Relaxed point defects in Ti3HBr5 (Cm)

Each is one defect in a periodic cell, named by the atoms that it adds and removes. Nearby atoms may have rearranged, and its site needn't be the most stable one. Unless it was free, the lattice is the bulk crystal's, which may come from another functional.

One Ti vacancy (Br30H6Ti17, charge -2), loosely relaxed in r2SCAN+rVV10:
53
Lattice="0 -9.9717 0 -8.6433 -4.9859 -0.0467 3.6491 0 -13.367" pbc="T T T"
Ti -0.292 -9.934 -13.383
Ti -3.336 -4.885 -13.375
Ti 2.746 -1.41 -13.343
H -2.157 -9.902 -12.489
H -5.067 -14.841 -12.429
H 1.048 -5.459 -12.42
Br -4.989 -11.677 -11.668
Br -5.062 -8.315 -11.725
Br -2.075 -6.597 -11.72
Br -2.14 -3.296 -11.672
Br 0.78 -8.336 -11.643
Br 0.756 -1.626 -11.648
Br -3.926 -9.975 -8.553
Br 1.837 -9.973 -8.512
Br -1.05 -4.981 -8.536
Br -3.943 -13.306 -8.393
Br -1.056 -11.634 -8.386
Br -1.056 -8.315 -8.394
Br -3.94 -6.648 -8.406
Br 1.825 -6.643 -8.368
Br 1.822 -3.329 -8.364
Ti -4.845 -11.538 -6.728
Ti -2.119 -9.967 -6.711
Ti -4.848 -8.397 -6.727
Ti 0.916 -8.393 -6.699
Ti -1.966 -6.55 -6.719
Ti -5.01 -4.984 -6.713
Ti 0.748 -4.985 -6.69
Ti -1.976 -3.405 -6.712
Ti 0.917 -1.564 -6.694
H -3.94 -9.963 -5.805
H -6.833 -4.969 -5.813
H -1.067 -4.98 -5.79
Br -6.826 -11.64 -5.012
Br -6.835 -8.31 -5.003
Br -1.07 -8.306 -4.989
Br -3.948 -6.658 -4.994
Br -3.953 -3.323 -4.983
Br -1.071 -1.669 -4.976
Br -0.003 -9.958 -1.901
Br -5.764 -9.94 -1.847
Br -2.886 -8.354 -1.789
Br 0.038 -6.655 -1.778
Br -2.849 -5.008 -1.816
Br -5.747 -13.289 -1.641
Br -2.897 -11.649 -1.606
Br -5.761 -6.587 -1.646
Br -0.039 -3.303 -1.613
Ti -0.928 -8.35 -0.074
Ti -3.66 -6.685 -0.061
Ti -6.706 -11.523 -0.039
Ti -6.686 -8.366 -0.036
Ti -1.001 -5.165 -0.033

One Ti vacancy (Br30H6Ti17, charge -1, atomic moments summing to 0.8 μB), loosely relaxed in r2SCAN+rVV10:
53
Lattice="0 -9.9717 0 -8.6433 -4.9859 -0.0467 3.6491 0 -13.367" pbc="T T T"
Ti -3.001 -8.384 -13.381
Ti -3.267 -4.867 -13.386
Ti 2.675 -1.487 -13.352
H -2.141 -9.95 -12.495
H -5.056 -4.921 -12.508
H 1.01 -5.41 -12.43
Br -4.991 -11.668 -11.67
Br -5.03 -8.296 -11.688
Br -2.085 -6.587 -11.694
Br -2.134 -3.287 -11.688
Br 0.773 -8.337 -11.634
Br 0.739 -1.647 -11.645
Br -3.932 -9.968 -8.561
Br 1.844 -9.973 -8.521
Br -1.045 -4.98 -8.544
Br -3.937 -13.29 -8.405
Br -1.046 -11.631 -8.382
Br -1.065 -8.318 -8.382
Br -3.932 -6.634 -8.419
Br 1.826 -6.648 -8.364
Br 1.821 -3.325 -8.371
Ti -4.834 -11.541 -6.726
Ti -2.136 -9.996 -6.703
Ti -4.844 -8.367 -6.726
Ti 0.912 -8.409 -6.687
Ti -1.981 -6.537 -6.716
Ti -4.993 -4.978 -6.723
Ti 0.755 -4.97 -6.681
Ti -1.984 -3.41 -6.71
Ti 0.929 -1.566 -6.694
H -3.957 -9.952 -5.795
H -6.826 -4.976 -5.804
H -1.054 -4.978 -5.777
Br -6.822 -11.639 -5.002
Br -6.834 -8.293 -4.986
Br -1.084 -8.308 -4.981
Br -3.939 -6.633 -4.98
Br -3.951 -3.31 -4.977
Br -1.059 -1.667 -4.969
Br -5.759 -9.954 -1.878
Br -0.006 -9.972 -1.863
Br -2.887 -8.335 -1.765
Br 0 -6.656 -1.758
Br -2.869 -4.975 -1.812
Br -5.767 -13.292 -1.701
Br -2.897 -11.645 -1.667
Br -5.755 -6.597 -1.64
Br -0.01 -3.314 -1.621
Ti -6.704 -11.566 -0.073
Ti -0.928 -8.352 -0.052
Ti -3.922 -9.981 -0.027
Ti -3.667 -6.64 -0.035
Ti -1.041 -5.124 -0.012

One Ti vacancy (Br30H6Ti17, charge +1, atomic moments summing to 0.8 μB), loosely relaxed in r2SCAN+rVV10:
53
Lattice="0 -9.9717 0 -8.6433 -4.9859 -0.0467 3.6491 0 -13.367" pbc="T T T"
Ti -2.893 -11.551 -13.395
Ti 2.587 -4.96 -13.353
Ti 2.608 -1.567 -13.365
H -2.045 -9.963 -12.517
H 0.783 -5.014 -12.493
H 2.95 -9.98 -12.343
Br -4.986 -11.686 -11.704
Br -4.955 -8.262 -11.702
Br 0.707 -8.311 -11.652
Br -2.091 -6.628 -11.717
Br -2.106 -3.314 -11.691
Br 0.708 -1.681 -11.65
Br -3.909 -9.979 -8.562
Br 1.857 -9.978 -8.541
Br -1.036 -4.988 -8.541
Br -3.917 -13.306 -8.402
Br -1.04 -11.619 -8.367
Br -1.046 -8.319 -8.385
Br 1.834 -6.651 -8.365
Br -3.932 -6.648 -8.413
Br 1.835 -3.336 -8.369
Ti -4.835 -11.542 -6.726
Ti -2.119 -9.95 -6.703
Ti -4.817 -8.401 -6.722
Ti 0.921 -8.425 -6.685
Ti -1.977 -6.556 -6.72
Ti -4.99 -4.992 -6.731
Ti 0.77 -4.983 -6.691
Ti -1.944 -3.403 -6.693
Ti 0.951 -1.563 -6.694
H -3.941 -9.984 -5.815
H -6.809 -4.979 -5.835
H -1.057 -4.977 -5.798
Br -6.832 -11.636 -5.003
Br -6.822 -8.309 -5.005
Br -1.067 -8.308 -4.966
Br -3.95 -6.643 -4.987
Br -3.943 -3.326 -4.984
Br -1.045 -1.64 -4.967
Br -5.736 -9.973 -1.898
Br -2.833 -4.999 -1.87
Br -2.881 -8.336 -1.784
Br -5.731 -13.298 -1.713
Br -2.877 -11.655 -1.74
Br 0.055 -9.972 -1.656
Br -5.73 -6.643 -1.734
Br 0.032 -6.667 -1.632
Br 0.048 -3.306 -1.628
Ti -3.92 -9.955 -0.066
Ti -3.788 -6.616 -0.074
Ti -6.536 -8.379 -0.049
Ti -1.052 -8.425 -0.02
Ti -3.817 -3.42 -0.042

One H vacancy (Br30H5Ti18, charge +1), loosely relaxed in r2SCAN+rVV10:
53
Lattice="0 -9.9717 0 -8.6433 -4.9859 -0.0467 3.6491 0 -13.367" pbc="T T T"
Ti -3.078 -4.994 -13.4
Ti 2.694 -1.643 -13.359
H -2.113 -9.963 -12.501
H 0.766 -4.972 -12.517
Br -5.008 -11.629 -11.7
Br -5.012 -8.32 -11.698
Br 0.753 -8.298 -11.661
Br -2.113 -6.653 -11.676
Br -2.113 -3.322 -11.687
Br 0.751 -1.679 -11.663
Br -3.918 -9.974 -8.549
Br 1.839 -9.974 -8.519
Br -1.043 -4.987 -8.535
Br -3.929 -13.302 -8.39
Br -1.052 -11.632 -8.372
Br -1.048 -8.317 -8.371
Br -3.933 -6.649 -8.391
Br 1.828 -6.647 -8.362
Br 1.832 -3.332 -8.36
Ti -4.841 -11.532 -6.733
Ti -2.124 -9.966 -6.701
Ti -4.839 -8.403 -6.726
Ti 0.927 -8.403 -6.692
Ti -1.96 -6.545 -6.714
Ti -5.007 -4.982 -6.721
Ti 0.749 -4.982 -6.693
Ti -1.957 -3.417 -6.707
Ti 0.924 -1.561 -6.698
H -3.941 -9.969 -5.814
H -6.818 -4.983 -5.832
H -1.063 -4.984 -5.795
Br -6.823 -11.637 -5.017
Br -6.827 -8.312 -5.019
Br -1.061 -8.309 -4.978
Br -3.943 -6.655 -4.999
Br -3.947 -3.319 -5.002
Br -1.059 -1.666 -4.978
Br -5.748 -9.973 -1.85
Br -2.865 -4.985 -1.876
Br -5.763 -13.293 -1.728
Br -2.886 -11.626 -1.708
Br 0.009 -9.976 -1.674
Br -2.888 -8.319 -1.714
Br -5.757 -6.66 -1.731
Br 0.013 -6.647 -1.694
Br 0.014 -3.333 -1.69
Ti -3.783 -6.538 -0.054
Ti -3.797 -3.41 -0.051
Ti -6.667 -11.531 -0.037
Ti -3.942 -9.965 -0.021
Ti -6.67 -8.395 -0.04
Ti -0.969 -8.318 -0.004
Ti -1.065 -4.987 -0.031

One Br vacancy (Br29H6Ti18, charge -1, atomic moments summing to 1.4 μB), loosely relaxed in r2SCAN+rVV10:
53
Lattice="0 -9.9717 0 -8.6433 -4.9859 -0.0467 3.6491 0 -13.367" pbc="T T T"
Ti -2.993 -11.552 -13.396
Ti -3.015 -8.389 -13.391
Ti 2.733 -8.421 -13.37
Ti -3.155 -4.971 -13.39
Ti 2.572 -5.002 -13.352
H -2.12 -9.958 -12.496
H -4.984 -4.987 -12.51
H 0.764 -4.989 -12.482
Br -4.989 -11.663 -11.675
Br -5.01 -8.31 -11.668
Br 0.758 -8.298 -11.653
Br -2.1 -6.645 -11.64
Br -2.097 -3.318 -11.641
Br 0.777 -1.663 -11.644
Br -3.928 -9.966 -8.6
Br 1.84 -9.971 -8.567
Br -3.913 -13.335 -8.439
Br -1.063 -11.706 -8.409
Br -1.047 -8.25 -8.403
Br -3.877 -6.605 -8.435
Br 1.79 -6.615 -8.403
Br 1.724 -3.363 -8.402
Ti -4.819 -11.557 -6.754
Ti -4.882 -8.383 -6.759
Ti -2.13 -9.989 -6.736
Ti 0.94 -8.376 -6.702
Ti -1.987 -6.533 -6.673
Ti -5.004 -4.998 -6.73
Ti -2.036 -3.411 -6.663
Ti 0.918 -1.53 -6.696
Ti 0.771 -5.032 -6.64
H -3.953 -9.951 -5.858
H -1.081 -4.983 -5.925
H -6.812 -4.936 -5.848
Br -6.794 -11.649 -4.973
Br -6.854 -8.299 -4.976
Br -1.073 -8.305 -4.969
Br -3.967 -6.654 -4.968
Br -3.989 -3.325 -4.955
Br -1.084 -1.663 -4.949
Br -5.746 -9.974 -1.873
Br -2.869 -4.987 -1.864
Br 0.026 -9.983 -1.847
Br -5.749 -13.297 -1.718
Br -2.869 -11.629 -1.715
Br -2.878 -8.309 -1.703
Br -5.753 -6.654 -1.717
Br 0.013 -6.661 -1.67
Br 0 -3.343 -1.676
Ti -3.937 -9.983 -0.021
Ti -3.796 -6.541 -0.024
Ti -3.787 -3.404 -0.027
Ti -0.91 -1.574 -0.009

One interstitial Ti atom (Br30H6Ti19, charge +2), loosely relaxed in r2SCAN+rVV10:
55
Lattice="0 -9.9717 0 -8.6433 -4.9859 -0.0467 3.6491 0 -13.367" pbc="T T T"
Ti -3.149 -8.299 -13.357
Ti -3.284 -4.975 -13.381
Ti -3.114 -11.58 -13.312
Ti -0.318 -9.993 -13.299
Ti 2.68 -8.412 -13.335
Ti -0.204 -6.548 -13.324
Ti 2.484 -4.98 -13.317
Ti -0.185 -3.436 -13.348
Ti 2.672 -1.566 -13.34
H -5.08 -4.986 -12.443
H 0.684 -4.993 -12.4
H -1.788 -10.627 -12.317
Br -5.1 -11.662 -11.643
Br -5.081 -8.304 -11.64
Br -2.2 -3.372 -11.637
Br 0.739 -1.718 -11.601
Br 0.694 -8.293 -11.498
Br -2.18 -6.585 -11.542
Ti -1.805 -9.128 -11.223
Br -3.883 -9.934 -8.642
Br -1.004 -4.946 -8.56
Br 1.879 -9.941 -8.547
Br -3.903 -13.264 -8.414
Br -1.022 -11.598 -8.419
Br -1.038 -8.28 -8.442
Br -3.913 -6.604 -8.412
Br 1.857 -6.61 -8.381
Br 1.861 -3.295 -8.383
Ti -4.811 -11.503 -6.763
Ti -4.804 -8.367 -6.76
Ti -2.106 -9.937 -6.748
Ti 0.968 -8.377 -6.724
Ti -1.943 -6.503 -6.744
Ti -4.976 -4.935 -6.742
Ti 0.788 -4.939 -6.718
Ti -1.93 -3.381 -6.739
Ti 0.951 -1.528 -6.729
H -3.914 -9.94 -5.877
H -6.795 -4.954 -5.862
H -1.034 -4.951 -5.833
Br -6.797 -11.603 -5.043
Br -6.796 -8.272 -5.04
Br -1.039 -8.272 -5.036
Br -3.917 -6.622 -5.024
Br -3.914 -3.281 -5.021
Br -1.04 -1.628 -5.021
Br -0.071 -9.978 -1.798
Br -2.945 -5.011 -1.789
Br -5.825 -13.29 -1.656
Br -5.829 -9.952 -1.705
Br -5.813 -6.621 -1.661
Br -2.957 -11.664 -1.649
Br -2.949 -8.317 -1.615
Br -0.065 -6.651 -1.614
Br -0.11 -3.346 -1.646

One interstitial Ti atom (Br30H6Ti19, charge -2), loosely relaxed in r2SCAN+rVV10:
55
Lattice="0 -9.9717 0 -8.6433 -4.9859 -0.0467 3.6491 0 -13.367" pbc="T T T"
H -4.912 -14.667 -12.579
H -2.037 -9.677 -12.546
H 0.879 -4.69 -12.545
Br -4.929 -11.242 -11.864
Br -4.949 -8.027 -11.82
Br -1.983 -3.025 -11.776
Br 0.876 -8.027 -11.682
Br -2.03 -6.382 -11.739
Br 0.86 -1.386 -11.689
Br -4.393 -13.254 -9.614
Br -3.81 -7.414 -8.887
Br -1.312 -5.202 -8.492
Br -1.011 -8.712 -8.31
Br 1.614 -6.882 -8.265
Br 1.988 -0.361 -8.282
Br 1.745 -3.636 -8.194
Br -1.158 -1.973 -8.185
Br -4.081 -10.419 -8.125
Ti -3.926 -5.083 -8.126
Ti -4.792 -12.62 -6.961
Ti -2.178 -6.927 -6.696
Ti 0.897 -8.68 -6.57
Ti -4.724 -8.361 -6.608
Ti -2.136 -10.16 -6.524
Ti 0.463 -5.231 -6.55
Ti -2.063 -3.717 -6.461
Ti 0.869 -1.86 -6.52
Ti -5.239 -5.285 -6.063
H -1.258 -5.387 -5.649
H -3.708 -9.667 -5.548
H 1.498 -0.29 -5.511
Br -6.777 -11.866 -5.033
Br -6.862 -8.618 -4.931
Br -1.057 -8.494 -4.876
Br -1.108 -1.87 -4.808
Br -3.893 -6.924 -4.657
Br -3.977 -3.516 -4.691
Br -5.624 -9.691 -1.919
Br 0.121 -9.689 -1.884
Br -2.774 -4.729 -1.904
Br -2.789 -11.341 -1.751
Br -5.665 -6.36 -1.757
Br 0.105 -6.359 -1.802
Br 0.113 -3.026 -1.766
Br -5.663 -13.024 -1.749
Br -2.767 -8.047 -1.696
Ti -6.565 -11.241 -0.126
Ti -3.848 -9.687 -0.051
Ti -6.578 -8.117 -0.112
Ti -0.8 -8.092 -0.072
Ti -3.686 -6.273 -0.07
Ti -6.739 -4.701 -0.084
Ti -0.968 -4.668 -0.134
Ti -3.672 -3.128 -0.092
Ti -0.815 -1.273 -0.082

One interstitial Ti atom (Br30H6Ti19, charge +1, atomic moments summing to 0.9 μB), loosely relaxed in r2SCAN+rVV10:
55
Lattice="0 -9.9717 0 -8.6433 -4.9859 -0.0467 3.6491 0 -13.367" pbc="T T T"
Ti -3.162 -8.271 -13.388
Ti -3.283 -4.97 -13.386
Ti 2.682 -1.557 -13.353
Ti -3.097 -11.543 -13.294
Ti -0.295 -10 -13.313
Ti 2.682 -8.42 -13.331
Ti -0.202 -6.549 -13.325
Ti 2.487 -4.995 -13.316
Ti -0.181 -3.453 -13.338
H -5.077 -4.989 -12.439
H 0.692 -4.998 -12.397
H -1.719 -10.663 -12.328
Br -5.102 -11.662 -11.625
Br -5.074 -8.303 -11.648
Br -2.186 -6.57 -11.551
Br -2.188 -3.372 -11.625
Br 0.759 -1.726 -11.606
Br 0.703 -8.295 -11.504
Ti -1.82 -9.13 -11.217
Br -3.897 -9.939 -8.627
Br -1.012 -4.947 -8.563
Br 1.871 -9.941 -8.547
Br -3.912 -13.27 -8.411
Br -1.03 -11.598 -8.419
Br -1.043 -8.281 -8.436
Br -3.918 -6.605 -8.412
Br 1.85 -6.61 -8.38
Br 1.852 -3.299 -8.382
Ti -4.815 -11.504 -6.759
Ti -4.814 -8.366 -6.758
Ti -2.113 -9.938 -6.742
Ti 0.957 -8.371 -6.723
Ti -1.942 -6.501 -6.742
Ti -4.987 -4.943 -6.738
Ti 0.775 -4.947 -6.714
Ti -1.938 -3.38 -6.739
Ti 0.943 -1.527 -6.729
H -3.919 -9.936 -5.868
H -6.803 -4.95 -5.859
H -1.041 -4.946 -5.826
Br -6.803 -11.604 -5.035
Br -6.804 -8.276 -5.036
Br -1.046 -8.275 -5.029
Br -3.921 -6.624 -5.019
Br -3.922 -3.287 -5.016
Br -1.043 -1.631 -5.014
Br -0.065 -9.97 -1.811
Br -2.94 -5.015 -1.789
Br -2.952 -11.67 -1.655
Br -5.82 -9.943 -1.726
Br -5.804 -6.602 -1.681
Br -0.119 -3.345 -1.664
Br -5.814 -13.28 -1.649
Br -2.94 -8.313 -1.624
Br -0.062 -6.649 -1.609

One interstitial Ti atom (Br30H6Ti19, charge -1, atomic moments summing to 0.8 μB), loosely relaxed in r2SCAN+rVV10:
55
Lattice="0 -9.9717 0 -8.6433 -4.9859 -0.0467 3.6491 0 -13.367" pbc="T T T"
H -4.883 -14.67 -12.572
H -2.043 -9.698 -12.544
H 0.88 -4.696 -12.54
Br -4.938 -11.23 -11.86
Br -4.937 -8.005 -11.822
Br -1.968 -3.012 -11.766
Br 0.888 -8.023 -11.672
Br -2.022 -6.385 -11.732
Br 0.857 -1.392 -11.686
Br -4.38 -13.249 -9.628
Br -3.8 -7.419 -8.883
Br -1.322 -5.204 -8.514
Br -1.015 -8.712 -8.299
Br 1.611 -6.897 -8.3
Br 1.989 -0.374 -8.304
Br 1.745 -3.638 -8.206
Br -1.191 -1.99 -8.163
Br -4.096 -10.422 -8.12
Ti -3.947 -5.092 -8.146
Ti -4.805 -12.624 -6.97
Ti -2.167 -6.928 -6.689
Ti 0.922 -8.693 -6.573
Ti -4.707 -8.358 -6.604
Ti 0.474 -5.253 -6.559
Ti -2.149 -10.163 -6.503
Ti -2.09 -3.746 -6.457
Ti 0.845 -1.853 -6.519
Ti -5.254 -5.296 -6.052
H -1.254 -5.398 -5.655
H -3.683 -9.675 -5.537
H 1.461 -0.283 -5.49
Br -6.753 -11.865 -5.033
Br -6.852 -8.623 -4.921
Br -1.036 -8.489 -4.872
Br -1.133 -1.892 -4.803
Br -3.988 -3.518 -4.691
Br -3.882 -6.904 -4.644
Br -5.624 -9.685 -1.928
Br 0.127 -9.683 -1.892
Br -2.776 -4.723 -1.917
Br -5.656 -13.009 -1.757
Br -2.795 -11.342 -1.755
Br -5.658 -6.355 -1.765
Br 0.096 -6.354 -1.801
Br 0.121 -3.01 -1.761
Br -2.758 -8.044 -1.701
Ti -6.574 -11.239 -0.126
Ti -6.558 -8.106 -0.116
Ti -0.8 -8.101 -0.069
Ti -3.683 -6.272 -0.07
Ti -6.721 -4.693 -0.083
Ti -0.981 -4.646 -0.13
Ti -3.675 -3.131 -0.097
Ti -0.836 -1.249 -0.081
Ti -3.849 -9.67 -0.048

One interstitial H atom (Br30H7Ti18, charge +1), loosely relaxed in r2SCAN+rVV10:
55
Lattice="0 -9.9717 0 -8.6433 -4.9859 -0.0467 3.6491 0 -13.367" pbc="T T T"
Ti -0.306 -9.965 -13.377
Ti -3.013 -8.406 -13.4
Ti 2.748 -8.406 -13.367
Ti -3.187 -4.981 -13.395
Ti 2.571 -4.979 -13.366
Ti -0.135 -3.42 -13.382
H -2.12 -9.969 -12.468
H -5 -4.984 -12.486
H 0.76 -4.983 -12.455
Br -5.004 -11.639 -11.683
Br -5.004 -8.309 -11.686
Br -2.122 -6.655 -11.667
Br -2.125 -3.323 -11.667
Br 0.758 -8.308 -11.649
Br 0.76 -1.67 -11.65
Br -3.935 -9.968 -8.53
Br 1.817 -9.986 -8.485
Br -1.057 -4.99 -8.533
Br -3.949 -13.299 -8.381
Br -1.089 -11.599 -8.391
Br -1.057 -8.31 -8.367
Br -3.948 -6.638 -8.384
Br 1.818 -6.65 -8.35
Br 1.85 -3.333 -8.372
Ti -4.858 -11.538 -6.72
Ti -2.142 -9.946 -6.693
Ti -4.842 -8.392 -6.714
Ti 0.916 -8.398 -6.68
Ti -1.981 -6.555 -6.718
Ti -5.022 -4.972 -6.709
Ti 0.77 -4.983 -6.677
Ti -1.989 -3.385 -6.7
Ti 0.89 -1.582 -6.672
H -0.138 -3.372 -6.616
H -6.84 -4.99 -5.853
H -3.958 -9.97 -5.808
H -1.103 -5.028 -5.766
Br -6.836 -11.638 -5.004
Br -6.784 -8.306 -4.964
Br -1.077 -8.286 -4.98
Br -3.945 -6.641 -4.997
Br -3.962 -3.318 -4.99
Br -1.114 -1.61 -4.931
Br -5.745 -9.974 -1.858
Br 0.016 -9.972 -1.828
Br -2.868 -4.987 -1.847
Br -5.757 -13.302 -1.697
Br -2.879 -11.633 -1.678
Br -2.876 -8.316 -1.681
Br -5.759 -6.647 -1.697
Br 0.002 -6.647 -1.666
Br 0.005 -3.33 -1.668
Ti -6.666 -11.53 -0.036
Ti -3.786 -6.544 -0.02
Ti -0.903 -1.559 -0.004

One interstitial H atom (Br30H7Ti18, charge -1), loosely relaxed in r2SCAN+rVV10:
55
Lattice="0 -9.9717 0 -8.6433 -4.9859 -0.0467 3.6491 0 -13.367" pbc="T T T"
Ti -3.003 -11.53 -13.37
Ti -0.336 -9.933 -13.355
Ti -2.965 -8.419 -13.373
Ti -0.126 -6.536 -13.381
Ti -3.06 -5.051 -13.369
Ti -0.138 -3.397 -13.352
Ti 2.626 -8.326 -13.349
Ti 2.607 -4.979 -13.331
Ti 2.834 -1.418 -13.177
H -2.117 -9.977 -12.403
H 0.78 -4.967 -12.434
H 2.756 -9.759 -12.333
H -4.35 -5.679 -12.337
Br -5.009 -11.652 -11.644
Br -4.969 -8.323 -11.619
Br 0.704 -8.269 -11.618
Br -2.056 -6.688 -11.631
Br -2.115 -3.343 -11.624
Br 0.738 -1.648 -11.587
Br -3.92 -9.972 -8.513
Br 1.841 -9.97 -8.486
Br -1.042 -4.984 -8.501
Br -3.93 -13.3 -8.361
Br -3.931 -6.644 -8.364
Br -1.054 -11.629 -8.34
Br -1.052 -8.316 -8.341
Br 1.826 -6.645 -8.328
Br 1.83 -3.329 -8.327
Ti -4.839 -11.534 -6.696
Ti -2.128 -9.965 -6.667
Ti -4.839 -8.397 -6.694
Ti 0.92 -8.402 -6.662
Ti -1.959 -6.544 -6.68
Ti -5.005 -4.98 -6.691
Ti 0.75 -4.977 -6.655
Ti -1.958 -3.412 -6.674
Ti 0.92 -1.561 -6.666
H -3.944 -9.966 -5.773
H -6.823 -4.984 -5.789
H -1.064 -4.981 -5.753
Br -6.826 -11.642 -4.983
Br -6.829 -8.305 -4.98
Br -3.943 -6.65 -4.965
Br -3.947 -3.321 -4.962
Br -1.066 -8.307 -4.943
Br -1.062 -1.665 -4.94
Br -5.745 -9.985 -1.862
Br -2.84 -4.959 -1.816
Br -5.725 -13.283 -1.683
Br 0.039 -9.934 -1.713
Br -2.899 -8.305 -1.701
Br -5.733 -6.664 -1.714
Br 0.02 -6.615 -1.652
Br -2.832 -11.613 -1.601
Br 0.008 -3.283 -1.585

One interstitial Br atom (Br31H6Ti18, charge +1), loosely relaxed in r2SCAN+rVV10:
55
Lattice="0 -9.9717 0 -8.6433 -4.9859 -0.0467 3.6491 0 -13.367" pbc="T T T"
Ti 2.677 -8.373 -13.353
Ti -3.093 -5.045 -13.384
Ti 2.648 -1.752 -13.361
H -2.167 -10.074 -12.529
H 0.729 -5.071 -12.524
Br -5.057 -11.631 -11.672
Br -5.029 -8.446 -11.718
Br 0.682 -8.363 -11.681
Br -2.103 -6.763 -11.695
Br -5.047 -5.108 -11.657
Br -2.061 -3.382 -11.658
Br 0.675 -1.773 -11.686
Br -3.884 -10.011 -8.544
Br 1.862 -10.013 -8.495
Br -1.003 -5.03 -8.528
Br -3.895 -13.34 -8.379
Br -1.018 -11.673 -8.359
Br -1.014 -8.356 -8.359
Br -3.897 -6.688 -8.377
Br 1.863 -6.69 -8.345
Br 1.865 -3.369 -8.346
Ti -4.804 -11.568 -6.719
Ti -2.096 -10.004 -6.693
Ti -4.803 -8.445 -6.714
Ti 0.958 -8.444 -6.674
Ti -1.922 -6.586 -6.7
Ti -4.976 -5.019 -6.71
Ti 0.787 -5.022 -6.677
Ti -1.92 -3.463 -6.698
Ti 0.955 -1.602 -6.679
H -3.908 -10.008 -5.786
H -6.786 -5.024 -5.797
H -1.025 -5.025 -5.77
Br -6.788 -11.681 -5
Br -6.793 -8.351 -4.998
Br -1.033 -8.352 -4.962
Br -3.911 -6.696 -4.986
Br -3.911 -3.362 -4.99
Br -1.031 -1.709 -4.965
Br -5.788 -10.073 -1.877
Br -2.896 -5.07 -1.882
Br -5.752 -13.388 -1.782
Br -2.918 -11.707 -1.717
Br -0.031 -10.079 -1.724
Br -2.91 -8.408 -1.71
Br -5.791 -6.739 -1.728
Br -0.045 -6.7 -1.745
Br -0.016 -3.416 -1.701
Ti -6.71 -11.641 -0.07
Ti -6.688 -8.5 -0.064
Ti -3.819 -6.637 -0.071
Ti -3.817 -3.492 -0.07
H -7.702 -13.369 -0.048
Ti -4.003 -10.049 -0.043
Ti -1.097 -5.061 -0.046

One interstitial Br atom (Br31H6Ti18, charge -1), loosely relaxed in r2SCAN+rVV10:
55
Lattice="0 -9.9717 0 -8.6433 -4.9859 -0.0467 3.6491 0 -13.367" pbc="T T T"
Ti -3.348 -4.986 -13.289
H 3.297 -10.034 -12.937
H -2.095 -9.972 -12.539
H 0.788 -4.973 -12.534
Br -5.008 -11.594 -11.76
Br -5.012 -8.328 -11.78
Br 0.798 -1.663 -11.751
Br 0.789 -8.322 -11.714
Br -2.027 -6.711 -11.711
Br -2.011 -3.27 -11.727
Br -4.654 -4.939 -10.886
Br -3.924 -9.97 -8.451
Br 1.821 -9.971 -8.368
Br -1.05 -4.983 -8.441
Br -1.05 -11.635 -8.288
Br -1.048 -8.307 -8.286
Br 1.84 -6.65 -8.266
Br 1.842 -3.323 -8.272
Br -3.923 -13.272 -8.211
Br -3.928 -6.664 -8.225
Ti -4.838 -11.517 -6.604
Ti -2.122 -9.964 -6.613
Ti -4.834 -8.411 -6.606
Ti 0.912 -8.397 -6.589
Ti -1.955 -6.541 -6.602
Ti -5.016 -4.979 -6.592
Ti 0.758 -4.978 -6.603
Ti -1.95 -3.416 -6.595
Ti 0.912 -1.566 -6.594
H -3.927 -9.965 -5.69
H -6.836 -4.981 -5.697
H -1.048 -4.982 -5.683
Br -6.832 -11.637 -4.92
Br -6.829 -8.307 -4.925
Br -1.069 -8.303 -4.897
Br -3.946 -6.657 -4.882
Br -3.95 -3.317 -4.879
Br -1.063 -1.667 -4.896
Br 0.019 -9.986 -1.976
Br -5.746 -9.979 -1.926
Br -2.862 -4.989 -1.924
Br -2.923 -11.641 -1.832
Br -2.89 -8.306 -1.778
Br 0.023 -3.369 -1.779
Br -5.795 -13.343 -1.678
Br 0.013 -6.656 -1.727
Br -5.785 -6.616 -1.682
Ti -0.964 -1.637 -0.183
Ti -6.653 -11.517 -0.077
Ti -3.938 -9.969 -0.103
Ti -6.653 -8.426 -0.087
Ti -0.93 -8.406 -0.091
Ti -3.745 -6.537 -0.077
Ti -1.07 -4.979 -0.085
Ti -3.738 -3.409 -0.098

Ti in place of one H atom (Br30H5Ti19, charge +1, atomic moments summing to 1.7 μB), loosely relaxed in r2SCAN+rVV10:
54
Lattice="0 -9.9717 0 -8.6433 -4.9859 -0.0467 3.6491 0 -13.367" pbc="T T T"
Ti -3.02 -8.396 -13.391
Ti 2.75 -8.446 -13.339
H -2.134 -9.962 -12.509
H 0.75 -4.96 -12.521
Br -5.011 -11.631 -11.704
Br 0.733 -8.287 -11.672
Br -2.124 -3.294 -11.693
Br 0.735 -1.669 -11.68
Br -5.029 -8.344 -11.617
Br -2.084 -6.651 -11.606
Ti -4.594 -5.695 -11.23
Br -3.919 -9.957 -8.599
Br 1.834 -9.958 -8.626
Br -1.036 -4.962 -8.584
Br -3.929 -13.273 -8.458
Br -3.944 -6.626 -8.483
Br -1.055 -11.615 -8.433
Br -1.051 -8.296 -8.428
Br 1.822 -6.633 -8.405
Br 1.823 -3.32 -8.407
Ti -4.865 -11.497 -6.768
Ti -4.863 -8.406 -6.772
Ti -1.945 -6.537 -6.758
Ti -5.025 -4.941 -6.773
Ti -1.948 -3.388 -6.757
Ti 0.912 -1.553 -6.75
Ti -2.114 -9.951 -6.748
Ti 0.91 -8.388 -6.741
Ti 0.754 -4.959 -6.72
H -3.94 -9.947 -5.855
H -6.826 -4.968 -5.895
H -1.073 -4.971 -5.836
Br -3.953 -6.634 -5.061
Br -6.832 -11.63 -5.04
Br -6.828 -8.287 -5.042
Br -1.062 -8.289 -5.008
Br -3.947 -3.292 -5.047
Br -1.06 -1.656 -5.014
Br -5.771 -9.95 -1.884
Br -2.877 -4.971 -1.901
Br -5.764 -13.266 -1.781
Br -2.904 -11.614 -1.762
Br 0.012 -9.986 -1.802
Br -2.872 -8.306 -1.699
Br -5.76 -6.65 -1.716
Br -0.015 -6.665 -1.682
Br 0.002 -3.328 -1.684
Ti -6.67 -11.533 -0.075
Ti -3.781 -6.509 -0.059
Ti -6.782 -4.929 -0.081
Ti -3.81 -3.399 -0.08
Ti -3.965 -9.974 -0.049
Ti -1.106 -4.978 -0.033
Ti -0.981 -1.585 -0.049
